Relaxed structures: amorphous SiO2/HfO2 with an oxide layer of 50% Sr and 50% Tc

Each slab has the added oxide between SiO2 below and HfO2 above. Learned potentials melted, quenched and relaxed it. DFT then relaxed only its middle, for up to 12 steps.

A slab (Hf24O114Si24Sr4Tc4), relaxed in r2SCAN:
170
Lattice="10.5 0 0 0 10.5 0 0 0 31" pbc="T T F"
O 3.003 5.303 5.312
O 2.218 7.992 5.345
O 0.328 6.162 5.545
O 0.389 10.054 5.582
Si 1.937 6.441 5.85
O 3.007 0.001 5.875
O 3.948 2.685 5.866
O 8.006 0.011 6.003
O 5.602 4.932 6.092
O 9.13 8.247 6.071
Si 1.809 9.397 6.107
Si 4.059 4.326 6.158
O 8.254 5.712 6.31
Si 9.542 6.713 6.423
Si 9.46 9.825 6.366
Si 3.913 1.186 6.584
O 5.473 0.71 6.74
Si 6.841 5.403 7.089
Si 6.946 0.243 7.246
O 2.064 6.485 7.475
O 3.537 4.511 7.639
O 1.465 8.93 7.67
O 6.519 6.773 7.913
O 10.076 6.903 7.95
O 9.767 10.467 7.856
O 3.166 1.264 8.03
O 7.048 4.171 8.145
O 6.835 9.361 8.116
O 7.665 1.368 8.198
Si 1.074 7.456 8.31
Si 9.141 1.09 8.872
Si 6.793 7.977 8.972
O 10.055 2.446 9.108
Si 3.443 4.192 9.178
O 2.074 3.373 9.437
Si 3.025 0.563 9.47
O 4.839 3.456 9.467
O 3.577 9.538 9.5
Si 6.393 3.844 9.596
O 1.197 7.283 9.902
O 8.082 7.774 9.938
O 3.422 5.553 10.037
O 5.588 8.055 10.047
Si 0.576 3.308 10.063
O 1.569 0.549 10.214
O 8.951 0.382 10.299
O 0.087 4.839 10.315
O 6.497 5.224 10.434
O 3.998 1.394 10.451
O 7.034 2.675 10.531
Si 4.377 8.836 10.73
Si 0.577 6.236 11
O 0.75 2.619 11.533
Si 3.412 6.164 11.524
O 3.484 7.762 11.519
Si 8.37 7.662 11.553
Si 1.268 1.084 11.748
O 9.84 6.975 11.695
Si 8.942 0.185 11.9
O 4.776 9.92 11.877
Si 4.223 0.947 11.98
Si 6.338 5.42 12.038
O 1.846 5.879 12.057
Si 6.85 2.478 12.158
O 8.404 9.172 12.185
O 4.702 5.574 12.339
O 7.236 6.751 12.313
O 0.008 0.296 12.402
O 7.998 1.372 12.542
O 2.682 1.004 12.601
O 5.375 1.889 12.597
O 6.862 4.024 12.73
O 9.545 5.797 14.344
O 5.408 7.194 14.521
Sr 1.197 5.227 14.727
O 1.632 2.783 15.152
O 7.262 2.633 15.253
O 2.709 7.255 15.292
Tc 4.352 7.589 15.769
Hf 9.138 6.731 15.946
O 9.503 8.657 15.854
O 1.217 0.207 16.202
O 4.48 9.271 16.152
O 6.654 0.246 16.429
Tc 1.837 1.751 16.517
O 3.533 1.568 16.843
Tc 7.518 2.158 16.841
O 0.195 6.131 16.943
O 8.881 1.076 16.986
O 7.497 7.356 17.004
O 4.664 6.599 17.119
Hf 8.091 9.347 17.145
Sr 1.138 8.435 17.537
O 8.148 3.635 17.611
Hf 5.028 0.232 17.813
O 6.001 2.164 17.826
O 1.017 2.452 17.83
O 3.251 4.179 18.382
O 9.511 9.24 18.547
O 6.425 9.441 18.514
O 3.368 9.714 18.509
Sr 6.564 5.619 18.575
Sr 10.229 4.407 19.182
O 4.976 0.777 19.947
O 8.481 5.828 19.883
O 1.717 5.854 19.906
O 4.426 5.98 19.948
Tc 3.103 4.649 19.99
O 1.306 8.489 20.017
O 1.178 0.467 20.235
O 8.311 0.584 20.194
Hf 9.972 9.633 20.463
Hf 2.965 9.732 20.471
Hf 6.623 9.834 20.457
O 1.852 3.412 20.571
O 7.966 8.503 20.814
O 4.991 8.714 20.814
O 4.255 3.597 20.892
O 9.918 2.888 21.172
O 6.707 2.952 21.448
Hf 8.474 6.721 21.604
Hf 1.286 7.053 21.647
Hf 1.103 1.833 21.654
Hf 5.031 1.905 21.652
Hf 8.325 1.887 21.706
Hf 4.642 6.994 21.745
O 10.109 8.174 21.841
O 3.091 0.812 22.005
O 2.905 8.281 21.953
O 3.023 5.714 22.143
O 6.506 6.155 22.097
O 6.507 0.468 22.202
O 10.03 0.502 22.206
O 10.192 5.693 22.161
O 1.305 1.716 23.82
O 4.802 1.716 23.817
O 8.303 1.718 23.817
O 1.305 6.963 23.804
O 4.808 6.967 23.803
O 8.312 6.964 23.801
O 1.308 4.434 24.003
O 4.806 4.437 23.996
O 8.307 4.436 24.001
O 1.306 9.689 24.008
O 4.805 9.69 24.011
O 8.308 9.69 24.005
Hf 3.056 0.306 24.304
Hf 6.557 0.306 24.3
Hf 10.057 0.305 24.299
Hf 3.057 5.553 24.282
Hf 6.557 5.554 24.282
Hf 10.058 5.551 24.284
Hf 1.307 2.969 25.402
Hf 4.806 2.972 25.397
Hf 8.305 2.97 25.399
Hf 1.306 8.212 25.392
Hf 4.807 8.214 25.393
Hf 8.308 8.213 25.389
O 3.058 1.674 25.777
O 6.554 1.676 25.773
O 10.052 1.671 25.774
O 3.058 4.118 25.817
O 6.554 4.12 25.816
O 10.057 4.114 25.817
O 3.06 6.921 25.755
O 6.559 6.921 25.755
O 10.056 6.915 25.759
O 3.053 9.361 25.826
O 6.56 9.362 25.822
O 10.056 9.358 25.821

A slab (Hf24O114Si24Sr4Tc4), relaxed in r2SCAN:
170
Lattice="10.5 0 0 0 10.5 0 0 0 31" pbc="T T F"
O 5.545 3.432 5.426
O 0.218 3.483 5.422
O 7.656 1.917 5.495
O 2.867 2.865 5.46
O 0.972 0.906 5.558
O 0.403 8.743 5.615
O 8.999 10.304 5.615
O 10.279 6.094 5.732
O 8.203 4.44 5.831
Si 1.363 2.436 5.949
Si 7.058 3.302 6.043
O 2.228 7.192 6.145
Si 0.024 10.211 6.136
Si 9.795 4.607 6.182
Si 4.264 2.882 6.306
Si 7.805 0.562 6.36
Si 0.621 7.326 6.355
O 6.435 10.212 6.356
O 4.045 9.175 6.605
O 4.459 1.349 6.835
Si 5.028 10.358 7.138
Si 3.308 7.849 7.154
O 4.31 6.599 7.443
O 1.403 2.57 7.57
O 6.815 3.069 7.614
O 4.238 3.925 7.563
O 10.083 4.404 7.794
O 0.079 10.281 7.774
O 8.265 0.832 7.905
O 0.199 7.421 7.94
O 2.075 5.135 7.975
Si 3.682 5.298 8.197
Si 1.043 3.939 8.37
O 2.537 8.238 8.542
O 5.268 10.115 8.717
Si 9.358 0.05 8.826
Si 6.477 3.211 9.15
Si 1.139 7.769 9.21
O 8.661 9.125 9.208
O 6.505 4.79 9.497
O 5.082 2.525 9.63
O 3.914 5.613 9.775
O 1.217 3.592 9.912
O 7.619 2.512 10.061
O 9.829 0.852 10.152
O 1.217 6.479 10.208
O 7.785 6.845 10.299
O 0.675 8.916 10.272
Si 5.187 9.661 10.268
O 4.44 8.23 10.404
Si 7.967 8.443 10.499
Si 6.978 5.551 10.847
O 6.669 9.338 10.837
Si 4.325 6.701 10.929
O 4.506 0.398 11.093
Si 4.673 2.03 11.127
Si 1.739 3.354 11.424
O 3.281 2.799 11.523
O 5.684 6.159 11.609
Si 10.07 1.187 11.739
Si 7.516 2.789 11.662
O 7.711 4.433 11.805
Si 1.617 6.342 11.782
O 8.962 8.53 11.759
Si 0.038 8.817 11.773
O 0.757 2.23 12.002
O 3.16 6.717 12.04
O 5.966 2.412 12.083
O 1.468 4.779 12.197
O 8.684 1.865 12.317
O 0.111 10.296 12.451
O 0.749 7.538 12.556
O 5.685 9.335 14.177
O 2.936 8.945 14.295
O 8.911 7.36 14.525
O 0.861 1.761 14.891
O 6.347 6.327 14.865
Tc 4.29 9.684 15.056
O 4.075 0.878 15.21
Sr 0.726 8.234 15.392
Tc 7.769 6.758 15.636
O 0.581 5.603 15.84
O 9.606 10.311 15.869
Tc 0.385 1.086 16.346
O 8.425 5.369 16.408
O 9.379 2.343 16.596
O 1.601 10.275 16.568
O 4.434 9.126 16.699
O 7.434 8.008 16.831
O 1.974 7.142 17.249
O 2.43 4.337 17.326
O 6.61 3.657 17.358
Tc 1.221 5.479 17.429
O 1.259 2.025 17.631
O 10.157 8.278 17.744
Hf 8.714 9.725 17.683
O 6.907 0.279 17.79
Sr 3.662 0.967 17.844
Hf 8.525 3.579 17.76
O 10.245 4.785 18.218
O 10.008 0.499 18.415
Sr 5.553 7.907 18.617
O 4.338 5.561 18.832
Hf 5.7 4.204 19.025
Hf 1.285 8.172 19.029
O 7.962 2.498 19.449
O 7.156 5.544 19.425
O 1.571 6.128 19.469
O 3.328 8.03 19.477
O 7.959 9.433 19.626
O 1.975 10.085 19.635
Hf 6.679 0.7 19.688
Hf 0.893 1.395 19.689
O 5.251 2.269 19.748
O 2.665 2.37 19.655
O 5.048 10.074 20.001
O 0.022 3.112 20.461
O 10.494 8.139 20.591
Hf 3.521 6.121 20.676
O 5.232 7.203 21.021
O 10.145 0.629 21.144
O 5.156 4.521 21.099
Hf 3.463 9.425 21.051
Hf 3.763 2.712 21.217
Sr 0.047 5.568 21.248
Hf 8.904 2.428 21.285
Hf 6.755 5.981 21.333
Hf 9.117 9.33 21.255
O 7.637 0.745 21.626
O 2.612 4.356 21.67
O 2.94 0.819 21.761
O 8.011 4.258 21.773
O 7.92 7.62 21.768
O 2.589 7.679 21.789
O 3.929 2.476 23.386
O 9.18 2.477 23.388
O 3.932 5.978 23.388
O 9.182 5.978 23.389
O 3.931 9.476 23.389
O 9.181 9.476 23.387
O 1.402 2.475 23.582
O 6.653 2.474 23.582
O 1.402 5.973 23.583
O 6.653 5.974 23.584
O 1.403 9.472 23.584
O 6.652 9.474 23.583
Hf 2.516 0.724 23.871
Hf 7.766 0.724 23.87
Hf 2.516 4.223 23.871
Hf 7.768 4.223 23.872
Hf 2.517 7.724 23.873
Hf 7.767 7.725 23.872
Hf 5.18 2.472 24.972
Hf 10.431 2.473 24.971
Hf 5.181 5.972 24.973
Hf 10.431 5.972 24.974
Hf 5.181 9.472 24.972
Hf 10.431 9.471 24.973
O 3.884 0.728 25.344
O 9.135 0.726 25.345
O 3.885 4.226 25.343
O 9.134 4.226 25.346
O 3.884 7.726 25.347
O 9.134 7.728 25.348
O 1.076 0.722 25.394
O 6.326 0.722 25.394
O 1.077 4.222 25.397
O 6.327 4.222 25.396
O 1.075 7.72 25.396
O 6.325 7.722 25.395

A slab (Hf24O114Si24Sr4Tc4), relaxed in r2SCAN:
170
Lattice="10.5 0 0 0 10.5 0 0 0 31" pbc="T T F"
O 1.528 5.65 5.341
O 10.086 7.745 5.44
O 2.357 2.89 5.542
O 7.409 8.107 5.529
O 4.692 8.739 5.482
O 2.846 0.21 5.59
O 0.362 1.265 5.616
O 3.949 4.829 5.966
Si 0.961 7.053 6.022
O 2.122 8.178 5.961
O 8.904 10.155 6.01
Si 1.901 1.433 6.104
Si 2.369 4.428 6.096
O 8.444 2.309 6.242
Si 8.849 8.543 6.162
Si 3.306 9.261 6.188
O 6.804 4.389 6.255
Si 5.981 8.136 6.292
Si 9.491 1.085 6.462
Si 5.364 5.053 6.736
O 5.612 6.641 6.775
Si 8.04 3.655 7.065
O 9.398 4.539 7.317
O 0.579 6.617 7.54
O 1.598 4.3 7.551
O 6.166 9.104 7.6
O 1.927 1.31 7.737
O 8.875 8.168 7.736
O 3.611 9.394 7.788
O 9.86 1.13 8.049
Si 0.256 5.11 8.055
O 5.057 4.369 8.166
O 7.438 3.297 8.542
Si 4.966 9.235 8.679
Si 0.757 1.27 8.853
Si 6.111 3.862 9.272
Si 8.979 8.3 9.329
O 10.48 5.147 9.63
O 4.851 7.896 9.583
O 1.163 10.427 9.711
O 5.156 10.458 9.73
O 0.818 2.482 9.896
O 10.498 8.14 9.867
O 8.433 9.729 9.946
O 5.391 2.705 10.135
O 8.059 7.182 10.078
O 6.227 5.157 10.223
O 2.489 8.166 10.638
Si 1.134 9.051 10.566
Si 4.034 7.877 10.989
Si 9.88 4.772 11.114
O 8.615 3.836 11.171
O 2.981 3.21 11.257
Si 5.261 0.003 11.358
Si 1.421 2.804 11.379
Si 4.51 2.818 11.495
Si 8.229 9.946 11.541
Si 5.675 5.488 11.693
O 4.356 6.451 11.687
Si 8.2 6.988 11.706
O 6.813 0.18 11.826
O 0.627 4.086 11.932
O 9.557 6.163 11.948
O 4.621 9.113 11.9
O 4.56 1.29 12.043
O 0.804 9.428 12.109
O 9.271 0.537 12.158
O 1.21 1.533 12.349
O 8.297 8.512 12.303
O 5.279 4.018 12.366
O 6.907 6.267 12.41
Si 0.29 0.284 12.85
Sr 8.088 2.615 13.028
O 3.568 2.512 14.235
O 0.1 0.225 14.4
O 6.288 2.144 14.629
O 9.288 4.252 14.704
Tc 4.832 2.791 15.319
O 1.241 3.362 15.535
O 5.022 4.462 15.526
Tc 10.336 4.1 16.046
Sr 0.1 9.947 16.589
O 4.455 2.039 16.819
O 0.288 5.577 16.833
O 4.208 7.572 16.804
O 7.701 5.735 16.914
O 9.578 3.027 17.201
O 6.808 8.21 17.53
O 1.554 8.257 17.519
O 9.379 7.794 17.696
O 1.334 1.334 17.929
Tc 7.796 6.93 18.095
Tc 3.319 8.11 18.099
O 3.463 9.885 18.101
O 9.232 0.155 18.542
Hf 3.209 1.766 18.557
Hf 0.486 6.865 18.744
O 3.489 3.716 18.826
O 2.524 6.454 18.772
Hf 10.175 1.89 18.951
O 9.245 5.791 19.18
Sr 6.194 9.842 19.316
O 6.734 6.212 19.387
O 4.958 1.327 19.571
Sr 5.899 3.867 19.636
O 4.356 7.97 19.573
O 8.522 2.843 19.912
O 0.7 3.427 19.939
O 8.009 8.196 20.088
O 0.373 8.337 20.107
Hf 2.612 4.703 20.343
Hf 9.309 9.753 20.408
O 2.692 1.823 20.497
O 0.937 5.87 20.618
O 0.038 0.933 20.741
Hf 9.654 4.512 20.735
O 4.226 5.679 20.927
O 7.769 0.404 21.037
O 7.523 4.614 21.391
Hf 7.586 6.629 21.421
O 4.963 9.678 21.492
Hf 4.314 1.017 21.579
Hf 4.323 7.594 21.677
Hf 7.835 2.198 21.843
O 5.877 2.389 21.907
Hf 1.242 1.976 21.965
O 9.483 6.208 22.011
Hf 0.558 7.562 22.038
O 2.369 3.824 22.163
O 2.476 7.833 22.247
O 2.5 0.349 22.342
O 9.71 3.139 22.297
O 9.732 9.14 22.296
O 6.137 7.42 22.367
O 0.802 0.806 23.83
O 4.303 0.804 23.832
O 7.805 0.807 23.831
O 0.805 6.054 23.83
O 4.303 6.055 23.827
O 7.803 6.057 23.829
O 0.807 3.528 24.026
O 4.305 3.528 24.027
O 7.805 3.53 24.025
O 0.809 8.779 24.028
O 4.306 8.778 24.027
O 7.805 8.78 24.026
Hf 2.556 4.643 24.314
Hf 6.055 4.643 24.313
Hf 9.556 4.643 24.312
Hf 2.558 9.893 24.317
Hf 6.056 9.894 24.316
Hf 9.557 9.893 24.314
Hf 0.806 2.057 25.415
Hf 4.306 2.058 25.416
Hf 7.806 2.058 25.415
Hf 0.807 7.306 25.414
Hf 4.305 7.305 25.414
Hf 7.804 7.307 25.414
O 2.553 0.765 25.786
O 6.055 0.765 25.786
O 9.556 0.761 25.787
O 2.556 3.206 25.844
O 6.056 3.205 25.841
O 9.556 3.203 25.837
O 2.558 6.014 25.784
O 6.054 6.014 25.784
O 9.554 6.011 25.784
O 2.556 8.455 25.846
O 6.055 8.454 25.842
O 9.556 8.451 25.837

A slab (Hf24O114Si24Sr4Tc4), relaxed in r2SCAN:
170
Lattice="10.5 0 0 0 10.5 0 0 0 31" pbc="T T F"
O 2.196 9.582 5.345
O 3.457 1.497 5.484
O 4.907 9.695 5.503
O 2.229 6.995 5.63
O 3.56 4.339 5.727
O 10.252 8.343 5.86
Si 3.481 10.419 5.915
Si 1.383 8.343 6.063
O 7.583 8.795 6.115
Si 3.714 2.834 6.414
Si 2.72 5.62 6.393
O 10.402 2.577 6.625
Si 6.082 9.27 6.58
O 9.355 0.16 6.7
O 1.267 4.969 6.714
Si 9.071 9.065 6.771
O 5.261 2.635 6.934
O 6.335 0.138 7.395
Si 0.986 3.529 7.388
O 5.471 8.047 7.443
Si 9.438 1.567 7.481
O 2.467 2.821 7.511
O 7.912 2.169 7.633
O 3.667 6.087 7.64
O 3.37 10.364 7.555
O 1.453 8.596 7.669
Si 6.341 1.71 7.75
O 9.073 8.654 8.359
Si 4.519 7.212 8.452
Si 2.511 9.425 8.573
O 0.241 3.894 8.762
O 10.253 1.353 8.874
O 9.43 6.233 9.1
O 3.45 8.221 9.163
O 5.758 1.685 9.277
Si 9.041 7.697 9.641
O 1.863 10.32 9.696
O 5.424 6.895 9.763
Si 10.189 4.928 9.913
Si 0.792 0.985 10.035
O 5.787 9.607 10.152
O 1.649 2.273 10.426
Si 5.743 0.669 10.535
O 7.689 7.807 10.504
O 10.256 8.147 10.641
Si 6.088 8.068 10.764
O 1.206 4.875 10.887
O 9.229 4.71 11.141
O 0.016 0.323 11.276
O 7.033 1.123 11.408
O 4.41 0.955 11.518
Si 1.657 3.438 11.548
Si 0.011 9.281 11.8
O 3.194 3.342 12.161
O 5.588 8.081 12.277
O 9.108 9.251 12.637
Si 4.148 2.12 12.669
O 0.574 2.894 12.65
O 1.225 8.731 12.654
Sr 10.264 6.322 12.756
Si 7.08 1.703 12.911
O 8.345 2.69 13.117
Sr 3.521 9.152 13.117
O 5.661 2.477 13.191
Si 9.867 2.463 13.634
O 7.354 0.357 13.835
O 3.367 1.378 13.902
Si 8.86 10.16 13.957
O 9.944 0.892 14.08
O 1.344 5.325 14.144
O 10.124 3.384 14.951
O 8.913 6.18 15.131
Si 1.026 4.226 15.204
O 8.932 9.175 15.18
Sr 6.575 8.418 15.33
Si 2.877 1.677 15.476
O 2.179 3.142 15.536
O 4.245 9.059 15.494
O 5.682 5.908 15.557
O 1.966 0.395 15.91
O 6.988 1.494 16.251
O 4.045 1.481 16.555
O 0.495 5.062 16.623
Tc 9.324 5.72 16.72
O 3.185 5.98 16.724
Tc 4.829 5.955 17.034
Hf 3.589 9.985 17.039
Sr 10.483 10.059 16.957
O 8.179 4.608 17.228
O 8.091 9.708 17.401
O 9.199 7.163 17.641
O 5.614 10.26 17.644
Tc 7.175 0.642 17.675
O 5.375 7.504 17.73
O 1.995 8.894 17.839
O 5.202 4.579 17.993
O 8.673 1.642 18.231
O 1.667 3.167 18.424
O 6.492 1.455 19.338
O 10.031 4.58 19.434
O 3.852 9.58 19.487
O 10.357 9.69 19.536
O 3.501 1.735 19.577
O 7.17 6.912 19.633
O 3.603 7.025 19.637
O 0.153 7.17 19.727
Hf 1.896 8.204 19.716
Hf 8.867 3.03 19.772
O 7.055 4.014 19.773
O 7.117 9.421 19.758
O 0.246 2.028 19.942
Hf 5.439 8.104 19.877
Tc 2.016 2.79 20.008
Hf 5.282 3.009 19.995
O 3.505 4.121 19.967
Hf 8.842 8.145 19.985
Hf 3.652 0.215 21.134
Hf 10.496 0.333 21.143
O 8.679 1.428 21.147
Hf 0.022 5.594 21.098
Hf 6.995 0.32 21.171
Hf 7.147 5.522 21.174
Hf 3.631 5.71 21.219
O 1.926 1.379 21.38
O 5.279 1.514 21.449
O 1.547 3.945 21.417
O 1.849 6.544 21.419
O 5.401 6.725 21.399
O 1.876 9.381 21.447
O 8.844 6.726 21.468
O 5.368 4.204 21.645
O 5.302 9.388 21.607
O 8.865 9.409 21.637
O 8.841 4.143 21.651
O 0.075 0.01 23.263
O 3.571 0.009 23.263
O 7.073 0.009 23.265
O 0.075 5.261 23.281
O 3.574 5.26 23.283
O 7.076 5.262 23.282
O 0.076 2.739 23.472
O 3.579 2.736 23.472
O 7.078 2.738 23.473
O 0.075 7.983 23.464
O 3.576 7.984 23.466
O 7.075 7.983 23.465
Hf 1.826 9.101 23.748
Hf 5.326 9.1 23.748
Hf 8.826 9.099 23.748
Hf 1.828 3.852 23.768
Hf 5.327 3.852 23.768
Hf 8.826 3.854 23.768
Hf 0.077 1.264 24.851
Hf 3.577 1.262 24.851
Hf 7.078 1.264 24.852
Hf 0.075 6.519 24.861
Hf 3.575 6.521 24.862
Hf 7.075 6.52 24.862
O 1.824 5.228 25.236
O 5.325 5.228 25.236
O 8.824 5.228 25.237
O 1.827 10.475 25.216
O 5.324 10.475 25.215
O 8.829 10.473 25.216
O 1.827 2.413 25.287
O 5.329 2.413 25.29
O 8.827 2.412 25.29
O 1.825 7.67 25.281
O 5.325 7.67 25.283
O 8.825 7.669 25.283

A slab (Hf24O114Si24Sr4Tc4), relaxed in r2SCAN:
170
Lattice="10.5 0 0 0 10.5 0 0 0 31" pbc="T T F"
O 2.8 1.732 5.322
O 3.78 4.45 5.416
O 2.109 9.531 5.555
O 5.702 6.305 5.671
O 2.849 6.98 5.747
Si 3.501 2.99 6.105
Si 4.111 5.93 6.066
O 8.087 7.658 6.141
Si 2.239 0.499 6.253
Si 1.842 8.138 6.396
O 8.111 5.045 6.543
Si 7.133 6.383 6.543
O 0.204 7.961 6.453
O 4.866 2.257 6.595
O 0.777 1.049 6.68
O 9.102 10.183 6.658
Si 9.228 8.556 6.91
O 8.94 2.442 6.968
Si 9.775 1.052 7.267
O 2.535 3.349 7.369
O 3.264 0.193 7.534
Si 8.142 3.76 7.569
O 4.159 5.885 7.69
O 6.579 3.515 7.846
O 2.259 8.384 7.965
Si 5.511 2.351 8.069
O 6.653 6.576 8.085
O 4.837 8.443 8.099
Si 3.508 9.333 8.428
Si 5.133 6.892 8.534
O 8.918 8.432 8.501
O 6.283 1.079 8.715
O 9.939 0.973 8.887
Si 2.794 3.078 8.938
O 4.367 2.756 9.138
O 8.663 4.085 9.079
O 1.814 1.837 9.249
O 3.692 9.941 9.909
Si 0.587 1.139 10.008
Si 8.433 8.673 10.034
O 4.942 6.575 10.087
O 2.574 4.106 10.179
Si 6.822 0.932 10.26
O 7.829 10.173 10.278
O 7.263 7.66 10.524
Si 8.08 3.891 10.601
O 7.42 2.378 10.695
O 1.161 10.325 10.767
O 6.947 5.02 10.945
O 9.665 8.455 11.019
O 10.372 1.999 11.126
Si 6.283 6.496 11.093
Si 3.953 0.406 11.216
O 5.59 0.511 11.3
O 3.315 1.872 11.458
O 0.605 6.182 11.488
Si 2.895 3.448 11.705
O 9.213 4.111 11.737
Sr 2.943 6.518 11.802
Si 10.444 7.471 12.069
Si 10.396 3.122 12.277
Si 1.571 9.933 12.31
O 1.442 3.578 12.443
O 3.974 4.329 12.444
O 3.232 10.02 12.391
O 5.648 6.89 12.493
O 1.267 8.375 12.57
O 9.414 7.358 13.333
O 0.804 0.334 13.36
Sr 6.597 9.233 13.477
O 9.935 2.481 13.68
O 8.528 0.166 13.772
Si 9.954 0.869 14.113
Sr 5.492 5.206 14.321
O 3.089 6.245 14.433
O 8.754 5.187 14.628
Si 8.713 6.891 14.715
O 7.159 7.231 14.803
O 5.189 2.667 15.245
O 2.997 1.028 15.433
O 7.843 2.641 15.418
O 6.26 10.21 15.615
O 10.018 0.716 15.704
Tc 8.894 3.926 15.936
O 9.7 7.268 15.961
Hf 7.978 0.527 16.101
Tc 3.061 6.718 16.105
O 3.014 8.409 16.057
Tc 3.854 2.223 16.253
O 0.039 3.611 16.258
O 2.995 3.769 16.266
O 4.58 6.249 16.704
O 1.673 6.035 16.895
O 0.856 9.054 17.207
O 8.408 9.249 17.181
O 8.249 4.657 17.268
Tc 9.871 8.342 17.511
Sr 5.094 9.161 17.537
O 4.539 1.575 17.735
O 8.046 1.453 17.784
O 1.694 2.062 17.966
Hf 1.54 4.013 17.97
O 9.869 7.29 18.805
O 10.445 4.36 18.99
O 3.338 7.515 18.954
O 3.059 4.58 19.119
O 6.165 7.77 19.101
O 6.139 4.901 19.159
O 10.021 9.875 19.151
O 3.101 10.105 19.23
Hf 1.32 0.728 19.483
O 6.399 10.49 19.482
Hf 4.811 6.358 19.596
Hf 8.421 0.905 19.67
Hf 4.579 0.933 19.943
O 10.277 1.822 20.212
O 2.692 1.875 20.438
O 7.958 2.656 20.382
O 5.063 2.626 20.755
Hf 9.901 3.762 20.82
Hf 6.581 4.026 20.821
Hf 2.923 8.598 20.772
Hf 6.573 8.765 20.829
O 1.214 7.594 20.893
O 8.283 7.755 20.901
Hf 3.131 3.738 20.955
Hf 10.036 8.631 20.962
O 4.751 7.644 21.189
O 1.273 10.118 21.274
O 8.294 10.229 21.345
O 1.264 4.468 21.375
O 8.346 4.935 21.399
O 4.703 5.062 21.364
O 4.677 10.166 21.409
O 3.018 3.705 23.024
O 6.518 3.704 23.026
O 10.017 3.706 23.027
O 3.018 8.953 23.024
O 6.517 8.954 23.025
O 10.017 8.955 23.024
O 3.018 0.981 23.22
O 6.519 0.982 23.222
O 10.018 0.982 23.221
O 3.018 6.231 23.222
O 6.519 6.231 23.221
O 10.019 6.233 23.218
Hf 1.267 5.119 23.509
Hf 4.768 5.119 23.509
Hf 8.269 5.118 23.509
Hf 1.267 10.369 23.506
Hf 4.768 10.368 23.509
Hf 8.267 10.37 23.509
Hf 3.018 2.454 24.608
Hf 6.518 2.456 24.61
Hf 10.018 2.455 24.61
Hf 3.018 7.705 24.609
Hf 6.52 7.703 24.609
Hf 10.018 7.704 24.607
O 1.267 1.308 25.032
O 4.768 1.308 25.033
O 8.268 1.31 25.034
O 1.271 3.749 24.982
O 4.764 3.749 24.982
O 8.265 3.751 24.984
O 1.267 6.558 25.034
O 4.769 6.559 25.034
O 8.271 6.558 25.034
O 1.266 8.999 24.98
O 4.768 8.999 24.982
O 8.267 8.999 24.982
